Relaxed structures: P-3m1 PtTe2(0001) on Fm-3m Al(111)

9 cells of PtTe2(0001) on 19 of Al(111), with [2-1-10] along [2-53]; the film is strained by +1.1% and +1.1% in the plane and −1.5% along its normal. The learned potential PET-MAD placed the film on the substrate, for up to three pairs of terminations. DFT then relaxed up to 6 Å on each side of the interface, with the rest of the substrate held and the rest of the film rigid, and the same atoms of each slab alone.

The interface (114 Al, 27 Pt and 54 Te atoms), relaxed in r2SCAN+rVV10:
195
Lattice="-1.4063 -12.1793 0 9.8444 -7.3076 0 0 0 40.96" pbc="T T F"
Al 5.624 -16.248 6.793
Al 8.436 -16.248 6.793
Al 1.405 -13.812 6.793
Al 4.217 -13.812 6.793
Al 7.03 -13.812 6.793
Al -0.002 -11.376 6.793
Al 2.811 -11.376 6.793
Al 5.624 -11.376 6.793
Al 8.436 -11.376 6.793
Al 1.405 -8.941 6.793
Al 4.217 -8.941 6.793
Al 7.03 -8.941 6.793
Al -0.002 -6.505 6.793
Al 2.811 -6.505 6.793
Al 5.624 -6.505 6.793
Al 8.436 -6.505 6.793
Al 1.405 -4.069 6.793
Al 4.217 -4.069 6.793
Al -0.002 -1.633 6.793
Al 8.44 -17.867 9.111
Al 4.221 -15.431 9.111
Al 7.033 -15.431 9.111
Al 0.002 -12.995 9.111
Al 2.814 -12.995 9.111
Al 5.627 -12.995 9.111
Al 8.44 -12.995 9.111
Al 1.408 -10.559 9.111
Al 4.221 -10.559 9.111
Al 7.033 -10.559 9.111
Al 0.002 -8.124 9.111
Al 2.814 -8.124 9.111
Al 5.627 -8.124 9.111
Al 8.44 -8.124 9.111
Al 1.408 -5.688 9.111
Al 4.221 -5.688 9.111
Al 7.033 -5.688 9.111
Al 0.002 -3.252 9.111
Al 2.814 -3.252 9.111
Al 7.032 -17.051 11.408
Al 2.813 -14.615 11.408
Al 5.625 -14.615 11.408
Al 8.438 -14.615 11.408
Al 1.406 -12.179 11.408
Al 4.219 -12.179 11.408
Al 7.032 -12.179 11.408
Al 0 -9.744 11.408
Al 2.813 -9.743 11.408
Al 5.625 -9.743 11.408
Al 8.438 -9.743 11.408
Al 1.406 -7.308 11.408
Al 4.219 -7.308 11.408
Al 7.032 -7.308 11.408
Al 0 -4.872 11.408
Al 2.813 -4.872 11.408
Al 5.625 -4.872 11.408
Al 1.406 -2.436 11.408
Al 0 0 11.408
Al 5.625 -16.239 13.704
Al 8.438 -16.239 13.704
Al 1.406 -13.803 13.704
Al 4.219 -13.803 13.704
Al 7.032 -13.803 13.704
Al 0 -11.367 13.704
Al 2.813 -11.367 13.704
Al 5.625 -11.367 13.704
Al 8.438 -11.367 13.704
Al 1.406 -8.931 13.704
Al 4.219 -8.931 13.704
Al 7.032 -8.931 13.704
Al 0 -6.496 13.704
Al 2.813 -6.496 13.704
Al 5.625 -6.496 13.704
Al 8.438 -6.496 13.704
Al 1.406 -4.06 13.704
Al 4.219 -4.06 13.704
Al 0 -1.624 13.704
Al 8.427 -17.87 16.042
Al 4.212 -15.428 16.005
Al 7.016 -15.436 15.998
Al -0.007 -12.993 15.986
Al 2.797 -13.002 16.01
Al 5.611 -12.995 16.006
Al 8.429 -12.999 16.032
Al 1.395 -10.555 15.995
Al 4.214 -10.559 16.008
Al 7.017 -10.566 16.009
Al -0.015 -8.128 15.996
Al 2.798 -8.13 16.022
Al 5.613 -8.119 16.011
Al 8.432 -8.128 16
Al 1.395 -5.685 15.997
Al 4.204 -5.696 15.994
Al 7.022 -5.693 15.987
Al -0.017 -3.26 16.012
Al 2.8 -3.256 15.995
Al 2.791 -14.627 18.348
Al 4.185 -12.197 18.333
Al 5.604 -9.703 18.343
Al 1.382 -7.299 18.322
Al 5.598 -4.872 18.284
Al 1.399 -2.445 18.293
Al 6.983 -17.055 18.369
Al 5.608 -14.602 18.371
Al 8.407 -14.646 18.358
Al 1.374 -12.172 18.363
Al 7.027 -12.199 18.362
Al 2.811 -9.778 18.37
Al 8.398 -9.753 18.37
Al -0.002 -9.735 18.354
Al 4.187 -7.295 18.36
Al 7.045 -7.314 18.355
Al 9.839 -7.32 18.355
Al -0.012 -4.857 18.38
Al 2.791 -4.88 18.378
Te 8.411 -17.715 20.93
Te 5.625 -11.237 20.887
Te 8.933 -13.628 20.99
Te 1.857 -12.87 21.043
Te 9.319 -9.592 21.029
Te 2.352 -8.832 20.995
Te 6.052 -7.159 21.005
Te 5.169 -15.246 21.054
Te 2.801 -4.726 21.126
Pt 7.497 -15.529 22.411
Pt 4.218 -13.104 22.422
Pt 7.946 -11.474 22.421
Pt 0.931 -10.685 22.409
Pt 4.675 -9.064 22.412
Pt 8.404 -7.429 22.413
Pt 1.399 -6.611 22.435
Pt 5.147 -4.989 22.435
Pt 1.853 -2.555 22.441
Te 6.093 -17.447 23.73
Te 6.552 -13.354 23.732
Te -0.485 -12.552 23.734
Te 3.292 -10.942 23.729
Te 6.997 -9.328 23.733
Te -0.018 -8.507 23.716
Te 2.812 -14.999 23.784
Te 3.734 -6.895 23.764
Te 0.438 -4.434 23.776
Te 8.421 -17.713 26.26
Te 5.139 -15.277 26.26
Te 8.889 -13.653 26.26
Te 1.858 -12.841 26.26
Te 5.608 -11.217 26.26
Te 9.358 -9.594 26.26
Te 2.326 -8.781 26.26
Te 6.077 -7.158 26.26
Te 2.795 -4.722 26.26
Pt 7.486 -15.547 27.6
Pt 4.205 -13.111 27.6
Pt 7.955 -11.487 27.6
Pt 0.923 -10.675 27.6
Pt 4.673 -9.051 27.6
Pt 8.424 -7.427 27.6
Pt 1.392 -6.615 27.6
Pt 5.142 -4.992 27.6
Pt 1.861 -2.556 27.6
Te 6.08 -17.441 28.94
Te 2.798 -15.006 28.94
Te 6.548 -13.382 28.94
Te -0.483 -12.57 28.94
Te 3.267 -10.946 28.94
Te 7.017 -9.322 28.94
Te -0.014 -8.51 28.94
Te 3.736 -6.886 28.94
Te 0.454 -4.45 28.94
Te 8.419 -17.719 31.55
Te 5.137 -15.283 31.55
Te 8.887 -13.659 31.55
Te 1.856 -12.847 31.55
Te 5.606 -11.223 31.55
Te 9.356 -9.599 31.55
Te 2.325 -8.787 31.55
Te 6.075 -7.163 31.55
Te 2.793 -4.728 31.55
Pt 7.484 -15.557 32.89
Pt 4.203 -13.121 32.89
Pt 7.953 -11.497 32.89
Pt 0.921 -10.685 32.89
Pt 4.671 -9.061 32.89
Pt 8.422 -7.437 32.89
Pt 1.39 -6.625 32.89
Pt 5.14 -5.001 32.89
Pt 1.859 -2.565 32.89
Te 6.078 -17.45 34.247
Te 2.797 -15.014 34.247
Te 6.547 -13.39 34.247
Te -0.485 -12.578 34.247
Te 3.265 -10.954 34.247
Te 7.016 -9.33 34.247
Te -0.016 -8.518 34.247
Te 3.734 -6.894 34.247
Te 0.453 -4.459 34.247

The strained slab of P-3m1 PtTe2(0001) alone (27 Pt and 54 Te atoms), relaxed in r2SCAN+rVV10:
81
Lattice="-1.4063 -12.1793 0 9.8444 -7.3076 0 0 0 26.88" pbc="T T F"
Te 8.427 -17.715 6.816
Te 5.146 -15.279 6.818
Te 8.896 -13.655 6.815
Te 1.864 -12.843 6.816
Te 5.615 -11.219 6.817
Te 9.364 -9.595 6.816
Te 2.333 -8.783 6.816
Te 6.083 -7.159 6.815
Te 2.801 -4.724 6.817
Pt 7.49 -15.548 8.178
Pt 4.207 -13.112 8.178
Pt 7.958 -11.489 8.178
Pt 0.926 -10.677 8.178
Pt 4.676 -9.052 8.178
Pt 8.426 -7.428 8.178
Pt 1.394 -6.617 8.178
Pt 5.145 -4.994 8.178
Pt 1.863 -2.557 8.178
Te 6.083 -17.441 9.5
Te 2.801 -15.007 9.5
Te 6.551 -13.382 9.5
Te -0.481 -12.57 9.5
Te 3.27 -10.945 9.501
Te 7.02 -9.323 9.5
Te -0.011 -8.511 9.501
Te 3.737 -6.886 9.501
Te 0.457 -4.45 9.501
Te 8.427 -17.71 12.107
Te 5.145 -15.275 12.107
Te 8.895 -13.651 12.107
Te 1.864 -12.839 12.107
Te 5.614 -11.215 12.107
Te 9.364 -9.591 12.107
Te 2.332 -8.779 12.107
Te 6.083 -7.155 12.107
Te 2.801 -4.719 12.107
Pt 7.492 -15.544 13.447
Pt 4.211 -13.109 13.447
Pt 7.961 -11.485 13.447
Pt 0.929 -10.673 13.447
Pt 4.679 -9.049 13.447
Pt 8.43 -7.425 13.447
Pt 1.398 -6.613 13.447
Pt 5.148 -4.989 13.447
Pt 1.867 -2.553 13.447
Te 6.086 -17.439 14.787
Te 2.804 -15.003 14.787
Te 6.554 -13.379 14.787
Te -0.477 -12.567 14.787
Te 3.273 -10.943 14.787
Te 7.023 -9.319 14.787
Te -0.009 -8.507 14.787
Te 3.742 -6.883 14.787
Te 0.46 -4.448 14.787
Te 8.425 -17.716 17.398
Te 5.143 -15.28 17.398
Te 8.893 -13.656 17.398
Te 1.862 -12.845 17.398
Te 5.612 -11.221 17.398
Te 9.362 -9.597 17.398
Te 2.33 -8.785 17.398
Te 6.081 -7.161 17.398
Te 2.799 -4.725 17.398
Pt 7.49 -15.554 18.737
Pt 4.208 -13.118 18.737
Pt 7.959 -11.494 18.737
Pt 0.927 -10.682 18.737
Pt 4.677 -9.059 18.737
Pt 8.428 -7.435 18.737
Pt 1.396 -6.623 18.737
Pt 5.146 -4.999 18.737
Pt 1.865 -2.563 18.737
Te 6.084 -17.447 20.094
Te 2.803 -15.012 20.094
Te 6.553 -13.388 20.094
Te -0.479 -12.576 20.094
Te 3.271 -10.952 20.094
Te 7.022 -9.328 20.094
Te -0.01 -8.516 20.094
Te 3.74 -6.892 20.094
Te 0.459 -4.456 20.094
